Relaxed surfaces of ZrTi7Nb8Sb8O48 (P1)

Miller indices refer to the conventional cell with roughly a = 10.3 Å, b = 10.1 Å, c = 11.0 Å, alpha = 116.2°, beta = 117.7°, gamma = 65.1°. A slab's termination, or an adsorbate's site, needn't be the most stable one. Unless it was free, the lattice is the bulk crystal's, which may come from another functional.

A (1-10) slab (16 Nb, 96 O, 16 Sb, 14 Ti and 2 Zr atoms), relaxed in r2SCAN with the first 56 atoms held:
144
Lattice="11.0731 0 0 -1.7715 14.6365 0 0 0 25.3619" pbc="T T F"
O 9.75 0.799 10.739
O 6.501 4.455 10.749
O 3.306 8.111 10.74
O 0.092 11.75 10.763
Nb 10.516 2.635 10.919
Nb 7.29 6.272 10.879
Nb 4.059 9.945 10.866
Nb 0.864 13.582 10.904
Sb 3.35 2.55 11.301
Sb 0.118 6.267 11.331
Sb 8.039 9.895 11.297
Sb 4.798 13.549 11.32
Ti 7.003 2.831 11.692
Ti 3.745 6.457 11.66
Ti 0.592 10.139 11.674
Ti 8.429 13.786 11.678
O 8.889 3.318 11.817
O 5.691 6.964 11.783
O 2.506 10.622 11.821
O -0.714 14.281 11.81
O 5.126 2.3 12.203
O 1.908 5.96 12.183
O 9.823 9.634 12.187
O 5.224 9.718 12.241
O 6.578 13.288 12.198
O 0.54 2.325 12.329
O 8.392 5.965 12.288
O 2.003 13.268 12.287
O 7.482 1.398 13.043
O 4.291 5.072 13.041
O 8.939 12.374 13.033
O 2.904 1.376 13.117
O -0.314 5.072 13.127
O 1.041 8.727 13.059
O 7.656 8.74 13.101
O 4.347 12.378 13.14
O 10.199 0.39 13.508
O 6.985 4.041 13.514
O 3.689 7.696 13.483
O 0.573 11.379 13.515
Ti 1.043 0.885 13.641
Ti 8.907 4.546 13.639
Zr 5.711 8.197 13.637
Ti 2.494 11.861 13.64
Sb 4.688 1.105 13.986
Sb 1.465 4.802 14.014
Sb 9.423 8.47 13.995
Sb 6.109 12.114 14.056
Nb 8.619 1.078 14.415
Nb 5.404 4.697 14.427
Nb 2.171 8.423 14.444
Nb -1.005 12.062 14.415
O 9.4 2.908 14.566
O 6.219 6.481 14.636
O 2.963 10.232 14.579
O -0.243 13.882 14.573
O 4.138 5.083 7.408
O 0.912 8.702 7.424
O 2.384 1.255 7.461
O 6.97 1.481 7.532
O 10.298 4.841 7.543
O 7.03 8.548 7.467
O 3.909 12.191 7.511
O 9.173 13.048 7.485
O 9.711 0.818 7.719
O 6.865 4.398 7.845
O 3.642 7.986 7.869
O 0.495 11.645 7.899
Zr 0.585 0.606 8.124
Ti 8.63 4.471 8.328
Ti 5.41 8.102 8.315
Sb 8.777 8.41 8.326
Ti 2.284 11.762 8.337
Sb 4.115 1.072 8.36
Sb 5.629 12.062 8.424
Sb 0.944 4.668 8.452
Nb 8.14 1.123 8.748
Nb 5.143 4.7 8.741
Nb 1.92 8.329 8.761
Nb -1.177 12.072 8.778
O 8.989 10.293 9.01
O 2.744 10.212 9.142
O 4.37 2.877 9.226
O 9.002 2.958 9.2
O 5.936 6.583 9.151
O -0.326 13.872 9.248
O 1.155 6.527 9.289
O 5.778 13.873 9.276
O 0.568 2.203 9.356
O 5.394 9.507 9.43
O 8.612 5.871 9.464
O 2.25 13.082 9.519
O 3.364 0.801 10.308
O 3.904 5.358 10.286
O 8.031 8.173 10.274
O 0.708 9.031 10.295
O 4.807 11.79 10.303
O 8.619 12.684 10.28
O 7.037 1.662 10.374
O 0.112 4.494 10.351
O 0.922 1.983 15.019
O 4.698 2.858 15.009
O 8.782 5.63 15.025
O 1.475 6.551 15.011
O 9.363 10.201 14.998
O 2.344 12.964 15.015
O 6.129 13.884 15.025
O 5.604 9.47 15.131
O 8.731 12.485 15.849
O 7.308 1.526 15.86
O 4.088 5.169 15.86
O 0.843 8.814 15.875
O 3.658 0.807 16.047
O 0.453 4.482 16.035
O 8.312 8.123 16.017
O 5.06 11.872 16.089
O 9.969 0.785 16.164
O 6.753 4.419 16.195
O 3.572 8.11 16.154
O 0.321 11.759 16.171
Nb -0.316 2.656 16.552
Nb 7.55 6.299 16.563
Nb 4.35 10.016 16.592
Nb 1.121 13.627 16.558
Sb 3.901 2.605 16.927
Sb 0.678 6.29 16.926
Sb 8.514 9.934 16.899
Ti 7.271 2.895 17.014
Ti 4.058 6.572 16.983
Ti 0.814 10.223 17.001
Sb 5.334 13.668 16.952
Ti 8.706 13.881 16.978
O 5.826 6.679 17.446
O 2.565 10.316 17.45
O -0.604 13.988 17.444
O 9.044 3.007 17.454
O 5.633 2.417 17.809
O 2.42 6.13 17.792
O -0.834 9.773 17.799
O 7.079 13.449 17.807
O 0.704 2.306 17.885
O 8.565 5.946 17.901
O 2.134 13.272 17.896
O 5.307 9.673 17.971

A (11-1) slab (16 Nb, 96 O, 16 Sb, 14 Ti and 2 Zr atoms), relaxed in r2SCAN with the first 72 atoms held:
144
Lattice="11.1276 0 0 -5.3621 9.6869 0 0 0 31.6599" pbc="T T F"
O 4.361 0.274 12.194
O 2.524 2.43 12.206
O 8.583 2.689 12.187
O 6.748 4.824 12.19
O 1.672 5.115 12.174
O -0.172 7.248 12.201
O 4.076 9.673 12.17
O 5.873 7.484 12.259
Ti -0.812 1.545 12.947
Nb 6.791 2.681 12.947
Ti 3.419 3.968 12.921
Nb -0.113 5.103 12.936
Ti 0.716 8.819 12.923
Nb 2.586 0.281 12.977
Ti -3.496 6.365 12.978
Nb 4.063 7.531 12.951
O 0.707 0.829 13.537
O 6.624 0.981 13.549
O 4.93 3.247 13.508
O -0.265 3.4 13.537
O -1.979 5.651 13.547
O 2.227 8.103 13.544
O -2.959 8.246 13.524
O 3.917 5.828 13.556
O 3.125 1.131 14.717
O 9.348 1.529 14.683
O 7.285 3.54 14.708
O 2.465 3.952 14.654
O 0.426 5.973 14.694
O 6.671 6.356 14.703
O 4.621 8.383 14.713
O -0.239 8.798 14.699
Sb 8.613 0.055 15.821
Sb 1.734 2.466 15.794
Sb 5.887 4.885 15.819
Sb 2.113 5.794 15.776
Sb -0.953 7.309 15.841
Sb 4.782 0.93 15.87
Sb 8.938 3.396 15.865
Sb 6.278 8.203 15.855
O 1.387 4.309 16.899
O 8.231 1.895 16.987
O 3.377 2.293 16.968
O 7.517 4.693 16.969
O 5.543 6.718 16.986
O 0.704 7.119 16.984
O -1.328 9.147 17.005
O 4.904 9.531 16.973
O -1.277 5.045 18.009
O 6.751 0.021 18.135
O 1.55 0.173 18.148
O -0.197 2.368 18.055
O 4.041 4.849 18.15
O -2.891 7.303 18.132
O 5.76 2.586 18.152
O 3.097 7.451 18.161
Nb -0.317 0.689 18.738
Ti 7.285 1.867 18.735
Nb 3.92 3.134 18.733
Zr 0.39 4.29 18.734
Nb -3.01 5.588 18.708
Ti 4.598 6.705 18.74
Nb 1.23 8.001 18.741
Ti -2.308 9.128 18.743
O 9.017 0.735 19.488
O 3.948 1.003 19.487
O 2.116 3.115 19.505
O 8.16 3.425 19.486
O 6.306 5.557 19.507
O 1.313 5.944 19.514
O -0.567 7.988 19.494
O 5.498 8.265 19.478
Sb 0.749 8.819 8.059
Sb 4.469 7.257 8.228
Sb 7.305 2.671 8.298
Sb 0.364 4.798 8.254
O -1.319 5.957 8.592
O 6.106 1.028 8.679
O 5.6 3.651 8.748
O 2.597 8.585 8.681
O -0.856 3.373 8.835
O 3.319 5.864 8.826
O 1.074 1.058 8.891
O -2.675 8.011 9.212
O 5.935 6.302 9.522
O 1.671 3.9 9.646
O 4.923 8.652 9.615
O 8.587 1.482 9.659
O 0.832 6.329 9.654
O -0.322 8.695 9.692
O 7.793 3.913 9.827
O 3.578 1.606 9.854
Nb -1.267 6.969 10.14
Nb 1.654 2.026 10.21
Zr -4.261 8.149 10.333
Nb 5.849 4.576 10.376
Ti 5.034 0.944 10.502
Ti -1.611 3.291 10.497
Ti 2.413 5.729 10.464
Nb 3.208 9.494 10.453
O 4.082 4.623 11.125
O -0.986 4.939 11.126
O -0.194 2.142 11.194
O 5.919 2.483 11.153
O 3.164 7.333 11.166
O 1.494 9.537 11.21
O 1.722 0.133 11.255
O -2.872 6.839 11.261
O 0.503 0.888 20.545
O 6.581 1.2 20.48
O 4.836 3.341 20.481
O -2.105 5.737 20.508
O 2.102 8.246 20.533
O -2.915 8.529 20.516
O -0.316 3.563 20.625
O 3.949 6.134 20.558
Ti 8.378 0.073 21.175
Nb 4.834 1.248 21.239
Ti 5.456 4.976 21.248
Ti -1.484 7.447 21.206
Nb -2.074 3.795 21.332
Nb 2.186 6.206 21.339
Ti 1.211 2.451 21.391
Nb 6.351 8.623 21.527
O 2.03 4.427 21.947
O 0.246 6.823 21.873
O 4.442 9.055 21.859
O 3.12 2.038 21.987
O 8.576 1.994 22.019
O 7.103 4.352 21.99
O -0.585 9.205 22.003
O 6.296 6.722 22.068
O 4.522 4.682 22.81
O -2.232 7.165 22.838
O 5.543 2.045 22.935
O 0.777 2.505 23.004
O -1.822 4.537 22.991
O 2.414 7.042 23.005
O -4.127 9.308 22.957
O 1.979 9.664 22.986
Sb 3.094 3.463 23.406
Sb 7.615 5.809 23.417
Sb 0.712 8.088 23.393
Sb 7.343 1.877 23.601

A (110) slab (16 Nb, 96 O, 16 Sb, 14 Ti and 2 Zr atoms), relaxed in r2SCAN with the first 56 atoms held:
144
Lattice="11.0731 0 0 0.3636 11.066 0 0 0 28.9283" pbc="T T F"
Nb 2.635 0.999 11.864
Sb 6.569 1.415 11.901
Nb 2.821 6.507 11.857
Sb 6.722 6.959 11.865
O 8.349 2.29 12.17
O 3.774 2.379 12.191
O 8.512 7.808 12.18
O 3.923 7.913 12.175
O 4.098 5.094 12.484
O 4.291 10.637 12.509
O 10.361 0.407 12.795
O 10.525 5.924 12.79
O 10.71 3.117 13.092
O 6.119 3.225 13.089
O 6.29 8.744 13.076
O 10.896 8.659 13.075
Sb 7.88 4.138 13.36
Nb 0.767 4.497 13.416
Sb 8.069 9.629 13.354
Nb 0.935 10.041 13.462
Ti 4.266 3.72 13.609
O 6.705 6.001 13.626
Ti 4.438 9.252 13.607
O 6.557 0.429 13.671
O 1.863 0.842 13.695
O 2.032 6.361 13.673
O 2.344 3.591 14.091
O 2.516 9.122 14.11
O 4.277 1.89 14.833
O 4.42 7.419 14.818
O 4.734 4.645 15.247
O 11.124 5.021 15.246
Ti 2.364 1.739 15.315
Ti 2.534 7.29 15.304
O 4.931 10.165 15.253
O 11.299 10.546 15.274
Nb 5.83 0.929 15.501
Nb 6.047 6.515 15.493
Sb 9.81 1.36 15.555
Sb 9.954 6.896 15.582
O 6.995 2.302 15.74
O 0.521 2.248 15.824
O 0.657 7.796 15.84
O 7.144 7.923 15.816
O 7.355 5.157 15.975
O 7.505 10.595 16.152
O 2.519 0.37 16.434
O 2.666 5.926 16.447
O 2.813 3.111 16.738
O 9.427 3.154 16.726
O 3.013 8.628 16.75
O 9.508 8.702 16.772
Sb 11.195 4.045 17.004
Nb 3.942 4.494 17.055
Sb 11.292 9.568 17.051
Nb 4.15 9.998 17.082
O 8.654 1.625 7.428
O 8.874 7.113 7.424
O 4.528 5.049 7.799
O 4.708 10.632 7.763
Sb 3.61 6.806 8.04
Sb 3.38 1.286 8.066
O 5.175 2.233 8.145
O 5.416 7.741 8.057
O 9.373 4.656 8.173
O 9.532 10.233 8.162
Ti 7.014 1.715 8.296
Ti 7.224 7.217 8.283
Nb 10.28 0.983 8.354
Nb 10.446 6.435 8.372
O 0.54 7.853 8.364
O 0.322 2.435 8.511
O 1.003 10.777 8.491
O 0.821 5.131 8.747
O 6.93 0.233 9.206
O 7.135 5.74 9.188
O 3.152 8.732 9.29
O 2.837 3.245 9.382
Sb 4.611 4.186 9.536
O 7.618 8.496 9.542
Sb 4.865 9.733 9.478
O 7.432 2.955 9.573
Ti 1.067 3.706 9.828
Nb 8.625 4.394 9.815
Zr 1.252 9.253 9.784
Nb 8.782 9.956 9.78
O 3.352 0.478 9.98
O 3.568 6.044 9.98
O 9.626 0.869 10.096
O 9.767 6.413 10.093
O 10.186 3.589 10.534
O 10.319 9.087 10.514
O 1.219 7.408 11.134
O 1.052 1.89 11.158
O 1.5 4.659 11.593
O 7.868 5.074 11.594
O 1.704 10.232 11.637
O 8.065 10.597 11.609
Ti 10.228 1.831 11.753
Ti 10.392 7.35 11.763
Zr 7.453 3.652 17.206
Ti 7.626 9.167 17.178
O 9.8 0.408 17.325
O 9.97 5.924 17.331
O 5.311 6.335 17.349
O 5.108 0.804 17.365
O 5.462 3.545 17.817
O 5.739 9.102 17.785
O 7.486 1.837 18.426
O 7.676 7.409 18.419
O 8.281 10.109 18.837
O 8.156 4.634 18.923
O 3.198 4.949 18.95
O 3.397 10.477 18.956
Nb 9.079 1.048 19.143
Ti 5.517 1.737 19.104
Nb 9.242 6.604 19.147
Ti 5.722 7.298 19.094
Sb 2.003 1.251 19.422
O 10.228 2.519 19.388
Sb 2.181 6.797 19.403
O 10.446 8.049 19.357
O 3.765 2.191 19.596
O 3.95 7.743 19.552
O 10.93 10.785 19.745
O 10.757 5.274 19.766
O 5.795 0.336 20.216
O 5.987 5.885 20.214
O 6.305 3.123 20.405
O 6.429 8.637 20.419
Nb 7.586 10.057 20.545
Ti 10.657 3.784 20.645
Nb 7.409 4.567 20.627
Ti 10.839 9.292 20.635
O 8.317 0.775 20.77
O 1.408 3.269 20.843
O 8.509 6.368 20.794
O 1.595 8.785 20.835
Sb 3.208 4.198 20.875
Sb 3.395 9.706 20.881
O 2.12 0.39 21.162
O 2.316 5.953 21.155
O 9.008 3.893 21.534
O 9.176 9.379 21.479

A (011) slab (16 Nb, 96 O, 16 Sb, 14 Ti and 2 Zr atoms), relaxed in r2SCAN with the first 65 atoms held:
144
Lattice="10.4035 0 0 0.9786 15.3686 0 0 0 28.6246" pbc="T T F"
Nb 5.186 4.681 11.788
Zr 10.36 1.9 11.92
O 1.824 3.109 11.859
Sb 3.083 11.077 12.142
O 10.983 13.86 12.135
O 9.358 3.701 12.256
O 8.204 5.937 12.27
O 7.616 11.062 12.37
Sb 5.111 13.793 12.351
O 5.416 6.418 12.622
Ti 7.263 7.647 12.593
Nb 2.053 4.864 12.708
O 8.715 8.648 12.794
O 8.191 14.181 12.792
O 4.864 11.665 12.908
O 6.524 3.72 12.981
O 3.146 1.156 13.108
O 2.661 6.733 13.107
Nb 9.355 10.527 13.191
Ti 4.114 7.747 13.317
O 5.954 8.955 13.293
Sb 6.295 1.568 13.546
O 3.776 4.31 13.525
O 3.154 9.456 13.644
O 1.975 11.758 13.664
Sb 8.252 4.362 13.785
O 0.405 1.517 13.882
O 9.591 12.27 14.025
Ti 1.039 13.479 13.992
Nb 6.22 10.713 14.083
O 1.009 4.687 14.182
O 2.493 14.483 14.202
O 8.063 2.156 14.332
O 10.678 9.536 14.351
O 7.318 6.968 14.502
O 6.822 12.596 14.523
Nb 2.158 0.999 14.624
Ti 8.28 13.591 14.713
O 10.125 14.81 14.686
Sb 10.408 7.388 14.912
O 7.936 10.181 14.933
O 7.346 15.322 15.05
O 5.167 2.23 15.07
O 4.551 7.379 15.169
Sb 2.035 10.096 15.176
O 2.373 2.749 15.435
Ti 4.19 3.965 15.392
Nb 9.39 1.182 15.528
O 5.108 10.606 15.516
O 5.667 4.944 15.601
O 1.766 7.954 15.682
O 3.489 0.056 15.798
O 10.012 3.071 15.94
O 1.081 12.865 15.918
Nb 6.272 6.826 15.977
Ti 1.057 4.078 16.114
O 2.903 5.268 16.066
Sb 4.177 13.306 16.349
O 0.717 0.646 16.359
O 10.499 5.796 16.427
O 9.341 8.092 16.458
Sb 5.269 0.642 16.575
O 8.719 13.24 16.577
O 6.593 8.561 16.781
Ti 8.413 9.805 16.778
O 8.959 8.331 7.461
Sb 1.833 8.671 7.904
O 6.313 8.215 8.438
O 3.575 9.049 8.771
O 3.041 14.354 8.844
O 1.504 7.132 9.045
Nb 8.117 8.418 8.959
O 0.642 9.783 9.035
Sb 6.103 14.643 9.369
O 8.396 10.255 9.602
O 10.628 14.717 9.751
Nb 5.099 8.855 9.898
Ti 10.353 11.228 9.935
O 1.328 12.283 9.869
O 9.201 7.081 10.003
O 5.739 10.583 10.104
O 7.806 15.164 10.071
Nb 1.979 14.184 10.203
O 8.877 12.572 10.319
O 6.539 4.903 10.453
Sb 8.557 5.018 10.559
Ti 7.336 11.49 10.623
O 6.148 13.082 10.684
O 4.034 0.059 10.815
Sb 0.696 7.475 10.79
O 1.328 0.789 10.909
O 6.782 8.07 10.865
O 3.556 5.135 11.131
O 4.547 2.73 11.234
Nb 9.254 14.534 11.23
Ti 3.127 1.738 11.363
O 0.75 5.646 11.424
O 4.148 8.434 11.429
O 3.348 13.267 11.579
O 8.66 0.993 11.668
O 10.433 10.643 11.7
Nb 3.096 7.072 16.812
O 8.213 1.096 16.977
O 9.89 10.721 17.022
O 5.947 13.809 17.142
O 4.172 3.198 17.246
O 7.627 6.009 17.297
O 3.681 8.839 17.259
Nb 10.434 12.593 17.492
O 4.834 6.486 17.695
O 7.193 10.892 17.704
Zr 5.339 9.829 17.767
O 1.504 3.707 17.882
Sb 7.377 3.989 17.903
Sb 9.514 6.469 18.013
O 4.231 11.618 17.96
O 3.098 13.994 17.998
Ti 0.969 0.338 18.14
O 1.971 6.891 18.308
O 10.721 14.529 18.336
O 2.552 1.12 18.502
Nb 7.386 12.968 18.49
O 9.201 4.445 18.578
O 1.445 11.894 18.619
Ti 8.415 0.569 18.721
Nb 3.223 2.903 18.833
O 10.216 1.508 19.04
O 9.097 12.387 18.98
O 8.022 14.85 18.962
O 5.756 8.398 19.291
Sb 3.135 12.494 19.335
O 7.521 2.286 19.378
O 3.533 4.804 19.453
Ti 5.23 6.713 19.476
O 6.454 4.844 19.59
O 6.281 12.587 19.773
O 4.765 2.438 19.92
Ti 2.371 6.037 19.891
Nb 10.573 3.467 19.953
O 1.871 2.852 20.373
O 0.779 5.356 20.37
O 3.822 7.053 20.555
Sb 6.364 3.125 20.756
O 9.508 3.17 21.283
